Relaxed structures: Pbam Ti9Se2(010) on C2/c GdNbO4(110)

4 cells of Ti9Se2(010) on 3 of GdNbO4(110), with [100] along [1-12]; the film is strained by +1.4% and −2.3% in the plane and +0.4% along its normal. The learned potential PET-MAD placed the film on the substrate, for up to three pairs of terminations. DFT then relaxed up to 6 Å on each side of the interface, with the rest of the substrate held and the rest of the film rigid, and the same atoms of each slab alone.

The interface (24 Gd, 24 Nb, 96 O, 16 Se and 72 Ti atoms), relaxed in r2SCAN+rVV10:
232
Lattice="2.7464 6.1138 0 -12.5386 6.1138 0 0 0 48" pbc="T T F"
O -8.545 6.082 7.144
O -3.45 6.082 7.144
O 1.645 6.082 7.144
Gd -4.9 4.344 7.61
Gd 0.195 4.344 7.61
Gd -7.248 10.458 7.61
O -4.074 2.259 7.721
O -11.518 8.373 7.721
O -6.423 8.373 7.721
O -1.444 2.837 8.055
O -8.887 8.951 8.055
O -3.793 8.951 8.055
Nb -0.137 0.909 8.391
Nb -7.58 7.023 8.391
Nb -2.485 7.023 8.391
O -11.328 5.699 8.72
O -6.233 5.699 8.72
O -1.138 5.699 8.72
O -8.88 4.39 9.396
O -3.785 4.39 9.396
O 1.31 4.39 9.396
Nb -2.581 2.932 9.566
Nb -10.025 9.046 9.566
Nb -4.93 9.046 9.566
O -1.244 1.056 9.981
O -8.688 7.17 9.981
O -3.593 7.17 9.981
O -11.19 7.806 10.438
O -6.095 7.806 10.438
O -1 7.806 10.438
O -6.491 3.663 10.791
O -1.396 3.663 10.791
Gd -10.284 5.662 10.838
Gd -5.189 5.662 10.838
Gd -0.094 5.662 10.838
O -8.84 9.777 10.791
Gd -0.264 2.081 12.039
Gd -7.708 8.195 12.039
Gd -2.613 8.195 12.039
O -4.057 4.053 12.074
O 1.038 4.053 12.074
O -6.405 10.166 12.074
O -11.866 6.012 12.472
O -6.771 6.012 12.472
O -1.676 6.012 12.472
O -9.319 6.646 12.778
O -4.224 6.646 12.778
O 0.871 6.646 12.778
Nb -7.922 4.708 13.286
Nb -2.827 4.708 13.286
Nb -10.271 10.822 13.286
O -6.728 3.315 13.547
O -1.633 3.315 13.547
O -9.077 9.428 13.547
O -4.219 2.101 14.044
O 0.876 2.101 14.044
O -6.568 8.215 14.044
Nb -10.469 6.822 14.305
Nb -5.374 6.822 14.305
Nb -0.279 6.822 14.305
O -9.073 4.883 14.813
O -3.978 4.883 14.813
O 1.117 4.883 14.813
O -6.525 5.518 15.119
O -1.43 5.518 15.119
O -8.874 11.632 15.119
O -1.832 1.371 15.558
Gd -5.573 3.333 15.571
Gd -0.478 3.333 15.571
O -9.276 7.485 15.558
O -4.181 7.485 15.558
Gd -7.922 9.447 15.571
O 0.677 1.738 16.817
Gd -8.121 5.891 16.804
Gd -3.026 5.891 16.804
Gd 2.069 5.891 16.804
O -6.767 7.852 16.817
O -1.672 7.852 16.817
O -7.169 3.706 17.255
O -2.074 3.706 17.255
O -9.518 9.82 17.255
O -4.621 4.34 17.561
O 0.474 4.341 17.561
O -6.97 10.454 17.561
Nb -3.225 2.402 18.069
Nb -10.668 8.516 18.069
Nb -5.573 8.516 18.069
O -2.031 1.009 18.33
O -9.475 7.122 18.33
O -4.38 7.122 18.33
O -12.061 5.909 18.827
O -6.966 5.909 18.827
O -1.871 5.909 18.827
Nb -5.772 4.516 19.088
Nb -0.677 4.516 19.088
Nb -8.121 10.63 19.088
O -4.375 2.577 19.596
O 0.72 2.577 19.596
O -6.724 8.691 19.596
O -1.828 3.212 19.902
O -9.271 9.326 19.902
O -4.176 9.326 19.902
Gd -0.913 1.035 20.334
O -4.576 5.175 20.329
O 0.514 5.164 20.337
O -9.698 5.185 20.371
Gd -8.304 7.132 20.374
Gd -3.214 7.147 20.359
Gd -3.404 3.579 21.572
O -2.097 5.546 21.623
Gd -10.893 9.681 21.575
Gd -5.736 9.674 21.627
O -9.582 11.637 21.558
O -7.18 5.522 21.652
O -2.639 1.389 21.8
O -4.844 7.494 21.967
O -9.904 7.535 22.121
O 0.035 2.022 22.39
O -7.339 8.106 22.404
O -2.342 8.266 22.393
Nb -11.108 6.187 22.767
Nb -0.848 6.246 22.819
Nb -5.94 6.231 22.851
O -4.764 4.797 23.075
O 0.282 4.765 23.104
O -9.798 4.92 23.104
O -9.74 9.736 23.61
O -2.191 3.546 23.691
O -4.656 9.605 23.756
Nb -8.552 8.307 23.907
Nb -3.324 8.296 24.014
Nb -0.87 2.273 24.062
O -2.055 6.501 24.27
O -12.024 6.44 24.361
O 0.664 7.012 24.415
O -7.025 6.305 24.472
O -4.636 6.96 24.634
Gd -3.526 4.87 24.931
Gd 1.579 5.033 24.954
Gd -8.728 4.818 25.101
O -7.492 9.166 25.053
O -9.39 7.107 25.197
O 0.403 2.999 25.299
O -5.105 3.084 25.355
Ti -6.03 6.591 26.253
Ti -8.645 7.537 27.037
Se -3.22 6.824 27.235
Se -9.438 10.119 27.224
Ti 0.43 2.886 27.259
Se -5.968 8.905 27.31
Ti -4.924 3.2 27.384
Se -0.13 5.473 27.371
Ti -2.393 4.283 27.76
Ti -7.53 5.109 28.085
Ti -11.112 6.401 28.106
Ti -1.795 1.703 28.274
Ti -4.7 5.543 28.869
Ti -4.208 8.447 29.043
Ti -7.524 10.029 29.007
Ti 1.799 5.276 29.112
Ti -1.527 6.817 29.127
Ti -6.817 7.286 29.312
Ti -10.111 8.649 29.359
Ti -0.696 3.911 29.673
Ti -3.329 3.2 30.093
Ti -9.206 6.246 30.175
Ti 0.158 1.443 30.284
Ti -6.354 4.657 30.571
Ti 0.416 6.814 31.067
Ti -8.779 11.32 31.143
Ti -5.861 9.82 31.196
Ti -2.594 8.284 31.305
Ti -2.076 5.504 31.444
Ti -5.043 7.028 31.393
Ti -8.25 8.595 31.447
Ti 1.184 4.014 31.512
Ti -1.238 2.955 32.448
Ti -4.373 4.483 32.448
Ti -7.508 6.012 32.448
Ti -10.642 7.54 32.448
Se -0.173 5.305 33.332
Se -3.308 6.833 33.332
Se -6.442 8.361 33.332
Se -9.577 9.89 33.332
Ti -0.537 0.263 33.518
Ti -3.672 1.791 33.518
Ti -6.806 3.32 33.518
Ti -9.941 4.848 33.518
Ti 0.837 3.318 34.785
Ti -2.297 4.847 34.785
Ti -5.432 6.375 34.785
Ti -8.566 7.903 34.785
Se -1.546 2.247 34.972
Se -4.681 3.776 34.972
Se -7.816 5.304 34.972
Se -10.95 6.833 34.972
Ti 0.137 6.009 35.856
Ti -2.998 7.538 35.856
Ti -6.132 9.066 35.856
Ti -9.267 10.595 35.856
Ti -0.226 0.952 36.751
Ti -3.36 2.481 36.751
Ti -6.495 4.009 36.751
Ti -9.63 5.538 36.751
Ti -0.892 3.696 37.136
Ti -4.027 5.224 37.136
Ti -7.161 6.752 37.136
Ti -10.296 8.281 37.136
Ti 1.413 4.608 38.094
Ti -1.722 6.137 38.094
Ti -4.856 7.665 38.094
Ti -7.991 9.194 38.094
Ti 0.62 7.087 38.763
Ti -2.515 8.616 38.763
Ti -5.649 10.144 38.763
Ti -8.784 11.672 38.763
Ti 0.356 2.206 39.18
Ti -2.779 3.735 39.18
Ti -5.913 5.263 39.18
Ti -9.048 6.792 39.18
Ti -0.434 4.768 40.11
Ti -3.569 6.297 40.11
Ti -6.703 7.825 40.11
Ti -9.838 9.354 40.11
Ti 2.009 5.952 40.798
Ti -1.125 7.481 40.798
Ti -4.26 9.009 40.798
Ti -7.395 10.538 40.798
Se -1.476 2.384 41.002
Se -4.61 3.913 41.002
Se -7.745 5.441 41.002
Se -10.88 6.97 41.002

The strained slab of Pbam Ti9Se2(010) alone (16 Se and 72 Ti atoms), relaxed in r2SCAN+rVV10:
88
Lattice="2.7464 6.1138 0 -12.5386 6.1138 0 0 0 26.88" pbc="T T F"
Se -0.149 5.473 6.499
Se -3.284 7.001 6.499
Se -6.418 8.53 6.499
Se -9.553 10.058 6.499
Ti 0.593 2.936 6.772
Ti -2.542 4.464 6.772
Ti -5.676 5.992 6.772
Ti -8.811 7.521 6.772
Ti -1.835 1.762 7.473
Ti -4.969 3.29 7.473
Ti -8.104 4.819 7.473
Ti -11.239 6.347 7.473
Ti 1.679 5.291 8.38
Ti -1.456 6.819 8.38
Ti -4.591 8.348 8.38
Ti -7.725 9.876 8.38
Ti -0.818 4.003 8.802
Ti -3.953 5.532 8.802
Ti -7.088 7.06 8.802
Ti -10.222 8.588 8.802
Ti -0.029 1.501 9.518
Ti -3.164 3.029 9.518
Ti -6.298 4.558 9.518
Ti -9.433 6.086 9.518
Ti 0.425 6.747 10.43
Ti -2.71 8.276 10.43
Ti -5.845 9.804 10.43
Ti -8.979 11.333 10.43
Ti 1.082 3.983 10.8
Ti -2.053 5.511 10.8
Ti -5.187 7.04 10.8
Ti -8.322 8.568 10.8
Ti -1.294 2.946 11.737
Ti -4.429 4.475 11.737
Ti -7.564 6.003 11.737
Ti -10.698 7.532 11.737
Se -0.229 5.296 12.622
Se -3.364 6.825 12.622
Se -6.498 8.353 12.622
Se -9.633 9.882 12.622
Ti 2.153 6.368 12.808
Ti -0.981 7.897 12.808
Ti -4.116 9.425 12.808
Ti -7.251 10.954 12.808
Ti 0.781 3.31 14.075
Ti -2.353 4.838 14.075
Ti -5.488 6.367 14.075
Ti -8.623 7.895 14.075
Se -1.602 2.239 14.262
Se -4.737 3.767 14.262
Se -7.872 5.296 14.262
Se -11.006 6.824 14.262
Ti 0.081 6.001 15.145
Ti -3.054 7.529 15.145
Ti -6.188 9.058 15.145
Ti -9.323 10.586 15.145
Ti -0.282 0.944 16.04
Ti -3.416 2.473 16.04
Ti -6.551 4.001 16.04
Ti -9.686 5.529 16.04
Ti -0.948 3.687 16.425
Ti -4.083 5.216 16.425
Ti -7.217 6.744 16.425
Ti -10.352 8.273 16.425
Ti 1.357 4.6 17.384
Ti -1.778 6.128 17.384
Ti -4.912 7.657 17.384
Ti -8.047 9.185 17.384
Ti 0.564 7.079 18.053
Ti -2.571 8.607 18.053
Ti -5.705 10.136 18.053
Ti -8.84 11.664 18.053
Ti 0.3 2.198 18.469
Ti -2.835 3.726 18.469
Ti -5.97 5.255 18.469
Ti -9.104 6.783 18.469
Ti -0.49 4.76 19.399
Ti -3.625 6.288 19.399
Ti -6.759 7.817 19.399
Ti -9.894 9.345 19.399
Ti 1.953 5.944 20.088
Ti -1.181 7.472 20.088
Ti -4.316 9.001 20.088
Ti -7.451 10.529 20.088
Se -1.532 2.376 20.292
Se -4.666 3.904 20.292
Se -7.801 5.433 20.292
Se -10.936 6.961 20.292
